Relaxed structures: ZrAg3S4

One point defect at a time was put into ZrAg3S4: S vacancy; Ag-on-Zr antisite; Ag vacancy. The perfect cell has 32 atoms. Its lattice was held, and the atoms relaxed.

A neutral S vacancy in ZrAg3S4 (P-43m), 32-atom cell, relaxed in r2SCAN (VASP):
{"group": "R3", "cell": {"a": 17.245, "c": 10.561}, "sites": [["Ag", "9b", 0.0005, 0.2491, 0.9946], ["Ag", "9b", 0.0021, 0.7518, 0.9977], ["Ag", "9b", 0.083, 0.9117, 0.6605], ["Ag", "9b", 0.2008, 0.0994, 0.3694], ["S", "9b", 0.0903, 0.41, 0.9073], ["S", "9b", 0.0903, 0.9092, 0.9024], ["S", "9b", 0.0915, 0.6807, 0.9095], ["S", "9b", 0.1467, 0.0715, 0.5815], ["S", "9b", 0.1675, 0.8306, 0.5967], ["Zr", "3a", 0, 0, 0.4922], ["Zr", "9b", 0.1672, 0.8327, 0.8259]]}

A neutral S vacancy in ZrAg3S4 (P-43m), 32-atom cell, relaxed in PBEsol (VASP):
{"group": "R3", "cell": {"a": 16.943, "c": 10.375}, "sites": [["Ag", "9b", 0.0006, 0.2492, 0.9956], ["Ag", "9b", 0.0014, 0.7518, 0.9972], ["Ag", "9b", 0.0845, 0.9147, 0.6616], ["Ag", "9b", 0.1995, 0.0991, 0.3672], ["S", "9b", 0.0891, 0.4107, 0.9087], ["S", "9b", 0.0892, 0.1785, 0.9042], ["S", "9b", 0.0897, 0.6787, 0.9099], ["S", "9b", 0.1486, 0.074, 0.5826], ["S", "9b", 0.1676, 0.8315, 0.5936], ["Zr", "3a", 0, 0, 0.4894], ["Zr", "9b", 0.1669, 0.3339, 0.826]]}

A neutral Ag-on-Zr antisite in ZrAg3S4 (P-43m), 32-atom cell, relaxed in r2SCAN (VASP):
{"group": "I-43m", "cell": {"a": 12.194}, "sites": [["Ag", "2a", 0, 0, 0], ["Ag", "12d", 0, 0.25, 0.5], ["Ag", "12e", 0, 0, 0.2429], ["S", "8c", 0.1162, 0.1162, 0.1162], ["S", "24g", 0.114, 0.114, 0.6164], ["Zr", "6b", 0, 0, 0.5]]}

A neutral Ag-on-Zr antisite in ZrAg3S4 (P-43m), 32-atom cell, relaxed in PBEsol (VASP):
{"group": "I-43m", "cell": {"a": 11.98}, "sites": [["Ag", "2a", 0, 0, 0], ["Ag", "12d", 0, 0.25, 0.5], ["Ag", "12e", 0, 0, 0.2443], ["S", "8c", 0.1172, 0.1172, 0.1172], ["S", "24g", 0.1159, 0.1159, 0.6177], ["Zr", "6b", 0, 0, 0.5]]}

A neutral Ag vacancy in ZrAg3S4 (P-43m), 32-atom cell, relaxed in r2SCAN (VASP):
{"group": "I-42m", "cell": {"a": 12.194, "c": 12.194}, "sites": [["Ag", "2a", 0, 0, 0], ["Ag", "4c", 0, 0.5, 0], ["Ag", "16j", 0.0153, 0.2504, 0.7642], ["S", "8i", 0.1117, 0.1117, 0.1378], ["S", "8i", 0.1228, 0.1228, 0.6459], ["S", "16j", 0.1043, 0.3769, 0.365], ["Zr", "4d", 0, 0.5, 0.25], ["Zr", "4e", 0, 0, 0.2592]]}

A neutral Ag vacancy in ZrAg3S4 (P-43m), 32-atom cell, relaxed in PBEsol (VASP):
{"group": "I-42m", "cell": {"a": 11.98, "c": 11.98}, "sites": [["Ag", "2a", 0, 0, 0], ["Ag", "4c", 0, 0.5, 0], ["Ag", "16j", 0.011, 0.2508, 0.7614], ["S", "8i", 0.1135, 0.1135, 0.1356], ["S", "8i", 0.125, 0.125, 0.6462], ["S", "16j", 0.1076, 0.3765, 0.3665], ["Zr", "4d", 0, 0.5, 0.25], ["Zr", "4e", 0, 0, 0.2582]]}
